Relaxed point defects in GaMnCo (P3m1)

Each is one defect in a periodic cell, named by the atoms that it adds and removes. Nearby atoms may have rearranged, and its site needn't be the most stable one. Unless it was free, the lattice is the bulk crystal's, which may come from another functional.

One Mn vacancy (Co24Ga24Mn23, net moment 26.3 μB), relaxed in r2SCAN:
71
Lattice="8.2076 0 -5.0704 -4.1038 7.108 -5.0704 4.1038 7.108 5.0704" pbc="T T T"
Co -0.034 7.108 -7.557
Co 4.058 7.089 -7.56
Ga 6.156 8.293 -7.025
Ga 4.072 4.746 -6.783
Ga 2.044 8.287 -6.802
Co 6.146 5.959 -5.907
Co 4.139 9.467 -5.907
Co 1.975 5.939 -5.846
Ga 6.145 3.583 -5.116
Ga 4.068 7.108 -5.085
Ga 6.173 10.693 -5.085
Ga -3.849 7.264 -4.981
Ga -0.262 7.251 -4.981
Mn 6.156 8.293 -4.286
Mn 6.23 1.18 -4.241
Mn 4.102 4.735 -4.219
Mn 8.271 4.686 -4.224
Mn -0.033 4.805 -4.241
Mn 1.974 8.264 -4.224
Mn 4.102 11.849 -4.219
Mn 8.222 11.928 -4.224
Mn 8.325 2.306 -3.343
Mn 4.133 2.362 -3.333
Mn 2.067 5.89 -3.285
Mn 6.181 5.916 -3.336
Mn -2.056 6.057 -3.343
Mn -0.114 9.407 -3.343
Mn 4.085 9.459 -3.336
Mn 8.201 9.503 -3.336
Mn 6.119 13.035 -3.285
Co 6.219 3.534 -2.58
Co -2.066 3.619 -2.58
Co 2.003 10.618 -2.58
Co 2.069 3.525 -2.487
Co 10.266 3.603 -2.489
Co 0.04 7.078 -2.489
Co 4.118 7.089 -2.538
Co 8.217 7.129 -2.538
Co 6.133 10.659 -2.538
Ga 0.009 4.735 -1.731
Ga 4.137 4.721 -1.74
Ga 8.23 4.763 -1.713
Ga 2.062 8.261 -1.713
Ga 6.156 8.293 -1.741
Ga 10.258 8.33 -1.74
Ga 4.072 11.827 -1.74
Ga -0.001 11.856 -1.731
Ga 2.052 1.185 -1.636
Co -0.06 2.42 -0.846
Co 4.177 2.396 -0.846
Co 2.076 5.849 -0.776
Co 6.178 5.928 -0.829
Co 10.312 5.982 -0.776
Co -0.026 9.451 -0.837
Co 4.097 9.456 -0.829
Co 8.192 9.494 -0.829
Co 2.038 12.954 -0.846
Ga 6.186 3.549 -0.045
Ga 0.018 7.077 -0.015
Ga 4.112 7.082 0.001
Ga 8.225 7.128 0.001
Ga 2.032 10.638 -0.045
Ga 6.129 10.667 0.001
Ga 2.06 3.255 0.089
Mn 4.063 4.676 0.829
Mn 2.055 8.293 0.852
Mn 6.156 8.293 0.89
Mn 6.135 5.902 1.738
Mn 4.095 9.506 1.738
Mn 2.074 5.953 1.785
Co 4.121 7.137 2.584

One Co vacancy (Co23Ga24Mn24, net moment 23.3 μB), relaxed in r2SCAN:
71
Lattice="8.2076 0 -5.0704 -4.1038 7.108 -5.0704 4.1038 7.108 5.0704" pbc="T T T"
Ga 4.104 7.108 -10.11
Co 6.128 3.586 -7.622
Ga 4.097 4.809 -6.822
Ga 2.116 8.263 -6.822
Ga 6.098 8.252 -6.822
Co 2.023 5.915 -5.858
Co 6.177 5.903 -5.858
Co 4.111 9.506 -5.858
Ga 4.104 7.108 -5.239
Ga 6.128 3.553 -5.113
Ga 0.013 7.132 -5.113
Ga 6.17 10.639 -5.113
Mn 4.09 4.782 -4.25
Mn 2.097 8.283 -4.25
Mn 6.125 8.259 -4.25
Mn 6.121 1.206 -4.25
Mn 8.208 4.686 -4.209
Mn -0.046 4.765 -4.209
Mn -2.016 8.312 -4.25
Mn 8.206 11.805 -4.25
Mn 4.15 11.873 -4.209
Mn 8.21 2.245 -3.29
Mn 4.102 2.386 -3.348
Mn 2.035 5.929 -3.302
Mn 6.16 5.906 -3.302
Mn -2.161 5.984 -3.29
Mn 0.015 9.471 -3.348
Mn 4.117 9.49 -3.302
Mn 8.194 9.468 -3.348
Mn 6.262 13.096 -3.29
Co 4.145 0.008 -2.551
Co 4.104 7.108 -2.564
Co -2.066 10.622 -2.551
Co 6.181 3.524 -2.547
Co 2.048 3.56 -2.545
Co -0.039 7.101 -2.547
Co 8.204 7.102 -2.545
Co 2.059 10.662 -2.545
Co 6.169 10.699 -2.547
Ga 2.067 1.186 -1.74
Ga -0.007 4.73 -1.719
Ga 4.118 4.74 -1.742
Ga 8.218 4.737 -1.719
Ga 2.046 8.28 -1.742
Ga 6.147 8.304 -1.742
Ga 10.251 8.305 -1.74
Ga -0.007 11.833 -1.74
Ga 4.1 11.857 -1.719
Co 4.142 2.38 -0.851
Co -0.01 9.439 -0.851
Co 8.179 9.506 -0.851
Co -0.001 2.358 -0.798
Co 2.053 5.916 -0.816
Co 6.162 5.928 -0.816
Co 10.27 5.928 -0.798
Co 4.097 9.48 -0.816
Co 2.043 13.038 -0.798
Ga 2.079 3.553 -0.045
Ga 6.173 3.566 -0.024
Ga 0.002 7.087 -0.024
Ga 4.104 7.108 -0.03
Ga 8.195 7.132 -0.045
Ga 2.037 10.639 -0.045
Ga 6.137 10.671 -0.024
Mn 4.117 4.742 0.848
Mn 2.048 8.279 0.848
Mn 6.146 8.302 0.848
Mn 2.053 5.907 1.759
Mn 6.169 5.933 1.759
Mn 4.089 9.484 1.759
Co 4.104 7.108 2.547

One Ga vacancy (Co24Ga23Mn24, net moment 23.2 μB), relaxed in r2SCAN:
71
Lattice="8.2076 0 -5.0704 -4.1038 7.108 -5.0704 4.1038 7.108 5.0704" pbc="T T T"
Co -0.044 7.118 -7.553
Co 4.041 7.096 -7.569
Ga 6.143 8.304 -7.036
Ga 4.062 4.752 -6.769
Ga 2.03 8.297 -6.787
Co 6.136 5.977 -5.911
Co 4.127 9.468 -5.911
Co 1.979 5.953 -5.842
Ga 2.019 3.573 -5.067
Ga 6.14 3.601 -5.109
Ga 4.063 7.116 -5.077
Ga 6.154 10.688 -5.089
Mn -3.852 7.279 -5.001
Ga -0.254 7.269 -4.98
Mn 6.15 8.298 -4.282
Mn 6.182 1.197 -4.224
Mn 4.093 4.744 -4.208
Mn 8.266 4.701 -4.225
Mn -0.04 4.825 -4.242
Mn 1.977 8.279 -4.212
Mn 4.104 11.861 -4.218
Mn 8.198 11.904 -4.209
Mn 8.29 2.332 -3.34
Mn 4.105 2.375 -3.317
Mn 2.057 5.908 -3.285
Mn 6.175 5.926 -3.338
Mn -2.069 6.039 -3.34
Mn -0.104 9.435 -3.339
Mn 4.08 9.471 -3.338
Mn 8.196 9.498 -3.324
Mn 6.119 13.05 -3.286
Co 6.197 3.548 -2.571
Co -2.073 3.617 -2.564
Co 2.006 10.641 -2.563
Co 2.049 3.544 -2.482
Co 10.262 3.614 -2.486
Co 0.026 7.1 -2.492
Co 4.111 7.104 -2.536
Co 8.215 7.132 -2.528
Co 6.131 10.666 -2.538
Ga 4.12 4.739 -1.731
Ga -0.003 4.763 -1.733
Ga 8.218 4.763 -1.715
Ga 2.054 8.277 -1.706
Ga 6.151 8.303 -1.738
Ga 10.272 8.316 -1.714
Ga 4.086 11.841 -1.739
Ga -0.012 11.898 -1.706
Ga 2.042 1.199 -1.626
Co -0.058 2.431 -0.864
Co 2.043 12.978 -0.865
Co 4.166 2.414 -0.843
Co 2.064 5.866 -0.775
Co 6.165 5.936 -0.833
Co 10.295 5.986 -0.768
Co -0.035 9.467 -0.836
Co 4.094 9.473 -0.833
Co 8.189 9.499 -0.821
Ga 6.18 3.563 -0.035
Ga 0.012 7.092 -0.013
Ga 4.102 7.099 -0.008
Ga 8.199 7.134 0.002
Ga 2.031 10.65 -0.04
Ga 2.061 3.288 0.09
Mn 4.063 4.702 0.847
Mn 2.05 8.305 0.864
Mn 6.142 8.308 0.893
Mn 6.136 5.917 1.726
Mn 4.088 9.526 1.727
Mn 2.069 5.964 1.783
Co 4.122 7.153 2.567
